Relaxed structures: P63mc InN(11-20) on F-43m InP(110)

2 cells of InN(11-20) on 3 of InP(110), with [0001] along [001]; the film is strained by +2.9% and +1.8% in the plane and −1.8% along its normal. The learned potential PET-MAD placed the film on the substrate, for up to three pairs of terminations. DFT then relaxed up to 6 Å on each side of the interface, with the rest of the substrate held and the rest of the film rigid, and the same atoms of each slab alone.

The interface (85 In, 52 N and 33 P atoms), relaxed in r2SCAN+rVV10:
170
Lattice="0 5.886 0 -12.4861 0 0 0 0 57.6" pbc="T T F"
P -10.407 4.235 6.915
P -6.245 4.235 6.915
P -2.083 4.235 6.915
In -8.327 5.468 7.576
In -4.165 5.468 7.576
In -0.003 5.468 7.576
In -10.403 2.93 9.135
In -6.24 2.93 9.135
In -2.079 2.93 9.135
P -12.484 1.466 9.235
P -8.322 1.466 9.235
P -4.16 1.466 9.235
P -10.404 4.383 11.269
P -6.242 4.383 11.269
P -2.08 4.383 11.269
In -12.484 5.865 11.329
In -8.322 5.865 11.329
In -4.16 5.865 11.329
P -8.324 1.472 13.375
P -4.162 1.472 13.375
P 0 1.472 13.375
In -10.405 2.943 13.375
In -6.243 2.943 13.375
In -2.081 2.943 13.375
In -8.324 0 15.456
In -4.162 0 15.456
In 0 0 15.456
P -10.405 4.415 15.456
P -6.243 4.415 15.456
P -2.081 4.415 15.456
P -8.324 1.472 17.537
P -4.162 1.472 17.537
P 0 1.472 17.537
In -10.405 2.943 17.537
In -6.243 2.943 17.537
In -2.081 2.943 17.537
In -8.324 0 19.618
In -4.162 0 19.618
In 0 0 19.618
P -10.405 4.415 19.618
P -6.243 4.415 19.618
P -2.081 4.415 19.618
P -8.324 1.472 21.699
P -4.162 1.472 21.699
P 0 1.472 21.699
In -10.405 2.943 21.699
In -6.243 2.943 21.699
In -2.081 2.943 21.699
P -6.228 4.423 23.748
In -4.175 0.052 23.846
P -10.41 4.407 23.788
P -2.113 4.436 23.76
In -12.47 5.856 23.75
In -8.347 5.866 23.787
P -12.406 1.558 25.733
In -6.294 2.786 25.696
In -2.092 2.811 25.711
P -8.462 1.52 25.819
In -10.408 3.162 26.018
P -4.172 1.348 26.104
P -6.675 4.542 27.5
In -0.111 0.225 27.827
P -1.839 4.27 27.782
In -4.225 4.998 27.849
In -8.174 0.66 28.208
P -10.43 4.616 28.229
In -10.468 1.472 29.73
N -10.845 3.729 29.656
N -0.177 1.267 29.769
N -6.76 1.52 29.832
In -0.566 3.392 29.805
In -6.62 3.684 29.849
N -4.615 4.599 30.035
In -4.835 0.8 30.278
In -1.328 0.641 31.492
N -3.374 1.533 31.605
In -3.44 3.732 31.592
In -9.722 3.794 31.618
N -1.373 4.354 31.563
N -7.689 4.489 31.569
In -7.725 0.791 31.659
N -9.694 1.602 31.738
N -6.535 1.519 33.323
N -0.375 1.476 33.281
In -6.584 3.72 33.319
In -0.345 3.668 33.338
N -10.806 4.474 33.337
N -4.528 4.454 33.337
In -10.81 0.776 33.361
In -4.492 0.756 33.383
In -7.636 0.767 35.068
In -1.393 0.767 35.068
N -9.685 1.51 35.068
N -3.442 1.51 35.068
In -9.697 3.711 35.067
In -3.454 3.711 35.067
N -7.644 4.453 35.067
N -1.401 4.453 35.067
In -10.758 0.767 36.807
In -4.515 0.767 36.807
N -6.564 1.51 36.807
N -0.321 1.51 36.807
In -6.575 3.711 36.806
In -0.332 3.711 36.806
N -10.766 4.453 36.806
N -4.523 4.453 36.806
In -7.636 0.767 38.545
In -1.393 0.767 38.545
N -9.685 1.51 38.546
N -3.442 1.51 38.546
In -9.697 3.711 38.545
In -3.454 3.711 38.545
N -7.644 4.453 38.545
N -1.401 4.453 38.545
In -10.758 0.767 40.284
In -4.515 0.767 40.284
N -6.564 1.51 40.284
N -0.321 1.51 40.284
In -6.575 3.711 40.284
In -0.332 3.711 40.284
N -10.766 4.453 40.284
N -4.523 4.453 40.284
In -7.636 0.767 42.023
In -1.393 0.767 42.023
N -9.685 1.51 42.023
N -3.442 1.51 42.023
In -9.697 3.711 42.023
In -3.454 3.711 42.023
N -7.644 4.453 42.022
N -1.401 4.453 42.022
In -10.758 0.767 43.762
In -4.515 0.767 43.762
N -6.564 1.51 43.762
N -0.321 1.51 43.762
In -6.575 3.711 43.761
In -0.332 3.711 43.761
N -10.766 4.453 43.761
N -4.523 4.453 43.761
In -7.636 0.767 45.5
In -1.393 0.767 45.5
N -9.685 1.51 45.501
N -3.442 1.51 45.501
In -9.697 3.711 45.5
In -3.454 3.711 45.5
N -7.644 4.453 45.5
N -1.401 4.453 45.5
In -10.767 0.757 47.203
In -4.524 0.757 47.203
N -6.577 1.5 47.246
N -0.334 1.5 47.246
In -6.564 3.7 47.204
In -0.321 3.7 47.204
N -10.755 4.444 47.247
N -4.512 4.444 47.247
In -7.669 0.761 49.019
In -1.426 0.761 49.019
N -9.696 1.513 48.98
N -3.453 1.513 48.98
In -9.663 3.704 49.02
In -3.42 3.704 49.02
N -7.639 4.455 48.98
N -1.396 4.455 48.98
In -10.975 0.621 50.455
In -4.732 0.621 50.455
In -6.359 3.563 50.454
In -0.116 3.563 50.454
N -6.584 1.53 50.7
N -0.341 1.53 50.7
N -10.753 4.474 50.697
N -4.51 4.474 50.697

The strained slab of P63mc InN(11-20) alone (52 In and 52 N atoms), relaxed in r2SCAN+rVV10:
104
Lattice="0 5.886 0 -12.4861 0 0 0 0 34.56" pbc="T T F"
N -6.587 1.52 6.864
N -0.343 1.52 6.864
N -10.756 4.464 6.864
N -4.513 4.463 6.864
In -10.968 0.619 7.087
In -4.725 0.619 7.088
In -6.374 3.561 7.087
In -0.131 3.562 7.087
In -7.667 0.757 8.544
In -1.424 0.757 8.544
In -9.675 3.7 8.544
In -3.432 3.7 8.544
N -9.695 1.509 8.584
N -3.452 1.509 8.584
N -7.647 4.452 8.584
N -1.404 4.452 8.584
In -10.771 0.756 10.35
In -4.528 0.756 10.35
N -6.581 1.499 10.325
N -0.338 1.499 10.325
In -6.57 3.698 10.349
In -0.327 3.698 10.349
N -10.761 4.442 10.324
N -4.518 4.442 10.324
In -7.641 0.765 12.063
In -1.398 0.765 12.063
N -9.691 1.508 12.063
N -3.447 1.508 12.063
In -9.702 3.708 12.063
In -3.459 3.708 12.063
N -7.649 4.45 12.063
N -1.406 4.45 12.063
In -10.763 0.765 13.802
In -4.52 0.765 13.802
N -6.569 1.508 13.802
N -0.326 1.508 13.802
In -6.58 3.708 13.802
In -0.337 3.708 13.802
N -10.771 4.45 13.802
N -4.528 4.45 13.802
In -7.641 0.765 15.541
In -1.398 0.765 15.541
N -9.691 1.508 15.541
N -3.447 1.508 15.541
In -9.702 3.708 15.54
In -3.459 3.708 15.54
N -7.649 4.45 15.54
N -1.406 4.45 15.54
In -10.763 0.765 17.279
In -4.52 0.765 17.279
N -6.569 1.508 17.28
N -0.326 1.508 17.28
In -6.58 3.708 17.279
In -0.337 3.708 17.279
N -10.771 4.45 17.279
N -4.528 4.45 17.279
In -7.641 0.765 19.018
In -1.398 0.765 19.018
N -9.691 1.508 19.018
N -3.447 1.508 19.018
In -9.702 3.708 19.018
In -3.459 3.708 19.018
N -7.649 4.45 19.018
N -1.406 4.45 19.018
In -10.763 0.765 20.757
In -4.52 0.765 20.757
N -6.569 1.508 20.757
N -0.326 1.508 20.757
In -6.58 3.708 20.756
In -0.337 3.708 20.756
N -10.771 4.45 20.756
N -4.528 4.45 20.756
In -7.641 0.765 22.496
In -1.398 0.765 22.496
N -9.691 1.508 22.496
N -3.447 1.508 22.496
In -9.702 3.708 22.495
In -3.459 3.708 22.495
N -7.649 4.45 22.495
N -1.406 4.45 22.495
In -10.773 0.755 24.198
In -4.53 0.755 24.198
N -6.582 1.498 24.241
N -0.339 1.498 24.241
In -6.57 3.697 24.199
In -0.327 3.697 24.199
N -10.76 4.441 24.242
N -4.517 4.441 24.242
In -7.674 0.758 26.015
In -1.431 0.758 26.015
N -9.701 1.51 25.975
N -3.458 1.51 25.975
In -9.668 3.702 26.016
In -3.425 3.702 26.016
N -7.644 4.452 25.975
N -1.401 4.452 25.975
In -6.365 3.561 27.45
In -0.122 3.561 27.45
In -10.98 0.619 27.45
In -4.737 0.619 27.45
N -6.589 1.528 27.696
N -0.346 1.528 27.696
N -10.758 4.472 27.692
N -4.515 4.472 27.692
